Relaxed surfaces of SrCaMnO4 (I4mm)

Miller indices refer to the conventional cell with roughly a = 3.8 Å, c = 12.3 Å. A slab's termination, or an adsorbate's site, needn't be the most stable one. Unless it was free, the lattice is the bulk crystal's, which may come from another functional.

A (001) slab (4 Ca, 4 Mn, 16 O and 4 Sr atoms), relaxed in r2SCAN+U with the first 8 atoms held:
28
Lattice="5.2912 0 0 0 5.2916 0 0 0 25.3587" pbc="T T F"
Ca 2.646 0 11.394
Ca 0 2.646 11.394
O 0 0 11.573
O 2.646 2.646 11.573
O 2.646 0 13.786
O 0 2.646 13.786
Sr 0 0 13.962
Sr 2.646 2.646 13.962
O 0 0 7.725
O 2.646 2.646 7.725
Sr 2.646 0 7.867
Sr 0 2.646 7.867
Mn 0 0 9.665
O 1.323 1.323 9.689
O 3.968 1.323 9.689
Mn 2.646 2.646 9.665
O 1.323 3.969 9.689
O 3.968 3.969 9.689
Mn 2.646 0 15.799
O 1.323 1.323 15.821
O 3.968 1.323 15.821
Mn 0 2.646 15.799
O 1.323 3.969 15.821
O 3.968 3.969 15.821
Ca 0 0 17.418
Ca 2.646 2.646 17.418
O 2.646 0 17.686
O 0 2.646 17.686

A (110) slab (4 Ca, 4 Mn, 16 O and 4 Sr atoms), relaxed in r2SCAN+U:
28
Lattice="5.2916 0 0 -2.6458 6.0855 0 0 0 25.9824" pbc="T T F"
O 1.555 1.942 7.994
Sr 0 6.024 8.899
O 2.671 5.974 9.007
Mn 0.189 1.815 9.079
O -0.14 3.652 9.121
Ca 2.673 3.595 9.185
O 3.757 1.743 10.157
O 1.118 1.863 10.593
O 2.682 3.681 11.645
Mn 2.674 1.764 11.654
Ca -0.059 3.547 11.692
O -0.025 5.894 11.652
Sr 2.619 6.066 11.67
O 4.099 1.818 12.838
O 1.453 1.818 13.144
Mn 0.028 1.764 14.327
Ca 2.587 3.547 14.289
O 0.037 3.681 14.335
O 2.621 5.894 14.328
Sr -0.026 6.066 14.31
O 3.764 1.862 15.388
O 1.111 1.743 15.824
Ca 0.028 3.595 16.796
Mn 2.835 1.814 16.902
O 2.508 3.652 16.86
O 0.025 5.973 16.973
Sr 2.647 6.024 17.082
O 4.202 1.941 17.987

A (100) slab (12 Ca, 12 Mn, 48 O and 12 Sr atoms, net moment 4 μB), relaxed in r2SCAN+U:
84
Lattice="7.4831 0 0 0 12.171 0 0 0 24.7539" pbc="T T F"
O 5.579 4.334 7.534
O 1.843 10.309 7.54
O 5.634 10.298 7.531
Mn 0.021 4.299 7.619
Sr 3.752 0.045 7.722
Sr 7.47 0.012 7.702
O 1.928 4.285 7.676
O 7.438 6.231 7.735
O 7.45 2.408 7.804
Mn 3.738 4.35 7.823
O 3.792 2.432 7.883
O 3.747 6.248 7.864
Ca 3.749 8.52 7.933
Ca 7.459 8.578 7.902
O 1.865 0.17 9.396
O 5.615 0.17 9.4
O 1.852 8.456 9.429
O 5.619 8.453 9.444
O 3.734 10.34 9.442
Mn 1.867 10.361 9.406
Mn 5.608 10.362 9.427
Ca 1.847 2.61 9.464
Ca 5.643 2.596 9.489
O 0 10.343 9.494
O 3.811 4.274 9.615
Sr 1.843 6.041 9.596
Sr 5.64 6.048 9.619
O 7.445 4.245 9.706
O 5.578 10.349 11.328
O 1.904 10.339 11.369
Sr 3.748 12.167 11.4
Sr 7.474 12.159 11.392
O 3.749 2.393 11.521
O 1.88 4.244 11.469
Mn 3.742 4.286 11.538
Mn 7.482 4.28 11.506
O 0.007 6.28 11.514
O 3.733 6.265 11.511
Ca 3.755 8.653 11.512
Ca 7.469 8.656 11.492
O 7.477 2.375 11.56
O 5.606 4.268 11.557
O 1.879 0.18 13.243
O 5.605 0.194 13.24
Ca 1.856 2.568 13.242
O 1.862 8.479 13.233
O 5.618 8.461 13.194
O 0.005 10.353 13.197
Mn 1.869 10.372 13.216
Mn 5.613 10.365 13.248
Ca 5.626 2.57 13.262
O 3.732 10.33 13.285
O 0.034 4.263 13.426
O 3.708 4.254 13.385
Sr 1.864 6.082 13.354
Sr 5.621 6.074 13.362
O 5.65 10.33 15.048
O 1.801 10.36 15.139
Sr 7.454 12.134 15.135
Sr 3.769 12.127 15.158
O 3.759 2.371 15.325
O 7.476 2.367 15.31
Mn 0.003 4.277 15.327
O 1.877 4.255 15.312
Mn 3.745 4.276 15.348
O 5.611 4.257 15.26
Ca 3.764 8.696 15.29
Ca 7.452 8.682 15.265
O 3.746 6.255 15.358
O 7.48 6.255 15.354
Ca 1.863 2.435 16.821
O 1.865 0.162 16.89
Ca 5.636 2.493 16.852
O 1.819 8.518 16.871
O 5.645 8.493 16.95
Mn 1.874 10.435 16.931
O 5.657 0.145 17.018
Sr 1.86 6.13 17.032
Sr 5.625 6.098 17.052
O 3.683 10.371 17.078
Mn 5.591 10.385 17.135
O 3.768 4.223 17.214
O 7.461 4.212 17.222
O 0.033 10.419 17.22

A (211) slab (14 Ca, 14 Mn, 56 O and 14 Sr atoms, net moment 4 μB), relaxed in r2SCAN+U with the first 36 atoms held:
98
Lattice="6.6358 0 0 -0.3063 15.49 0 0 0 27.0035" pbc="T T F"
O 6.474 0.97 11.57
O 3.003 8.715 11.57
Mn 1.652 0.229 11.839
O 3.268 4.088 11.844
Mn 4.817 7.974 11.839
O -0.203 11.833 11.844
O -0.081 7.264 12.097
O 3.084 15.009 12.097
Sr 2.11 6.368 12.423
Sr 5.275 14.113 12.423
O 2.213 1.807 12.673
O 5.378 9.552 12.673
Ca 5.336 5.05 12.902
Ca 1.864 12.795 12.902
O 0.893 4.154 13.227
O 4.058 11.899 13.227
Mn 2.707 3.413 13.497
O 4.323 7.272 13.502
Mn 5.872 11.158 13.497
O 0.852 15.017 13.502
O 4.445 2.703 13.755
O 0.974 10.448 13.755
Sr 0 1.807 14.08
Sr 3.165 9.552 14.08
O 3.268 4.991 14.331
O -0.203 12.736 14.331
Ca 3.226 0.489 14.559
Ca 6.39 8.234 14.559
O 1.948 7.338 14.885
O 5.113 15.083 14.885
O 2.213 2.711 15.159
Mn 3.762 6.597 15.154
O 5.378 10.456 15.159
Mn 0.291 14.342 15.154
O 5.5 5.887 15.413
O 2.029 13.632 15.413
O 2.648 0.176 7.718
Ca 5.403 3.27 8.305
O 3.987 9.921 8.283
Ca 1.897 10.963 8.278
O 0.891 2.232 8.38
O 0.865 8.762 8.453
Mn 5.775 9.469 8.542
O 1.062 13.214 8.546
Mn 2.609 1.662 8.604
O 4.537 5.593 8.582
O 4.538 1.183 8.761
Sr -0.299 15.389 8.964
Sr 3.075 7.686 9.058
O 3.239 3.316 9.174
O -0.18 11.012 9.314
Ca 2.932 14.212 9.652
Ca 6.384 6.402 9.813
O 5.149 13.386 9.932
O 1.964 5.634 9.965
Mn 3.755 4.873 10.09
O 5.373 8.499 10.145
Mn 0.302 12.605 10.085
O 2.329 0.942 10.202
O 5.523 4.057 10.448
O 2.056 11.771 10.467
Sr 1.121 3.229 10.794
Sr 4.284 10.973 10.763
O 0.891 14.152 10.987
O 4.322 6.343 11.097
Ca 4.323 1.916 11.3
Ca 0.817 9.702 11.341
Sr 1.042 4.929 15.711
Sr 4.238 12.679 15.718
O 1.121 0.454 15.909
O 4.232 8.168 15.985
Ca 0.773 11.36 16.145
Ca 4.264 3.598 16.19
O 6.449 2.766 16.614
O 2.928 10.566 16.628
O 3.149 5.928 16.814
O -0.191 13.752 16.822
O 3.374 1.143 16.949
Mn 1.677 1.927 16.899
Mn 4.835 9.681 16.927
O -0.123 8.86 16.979
Sr 5.578 0.4 17.323
Sr 2.094 8.132 17.405
O 5.423 11.248 17.725
O 2.233 3.526 17.752
Ca 1.948 14.618 17.751
Ca 5.339 6.88 17.879
O 1.047 1.153 18.439
O 4.604 4.538 18.449
Mn 2.808 5.17 18.371
O 1.022 5.794 18.391
Mn 5.969 12.88 18.435
O 4.212 13.615 18.407
O 4.186 8.997 18.467
O 1.102 12.614 18.81
Sr 0.059 3.547 18.922
Sr 3.19 11.366 18.919
O 3.563 6.333 19.457
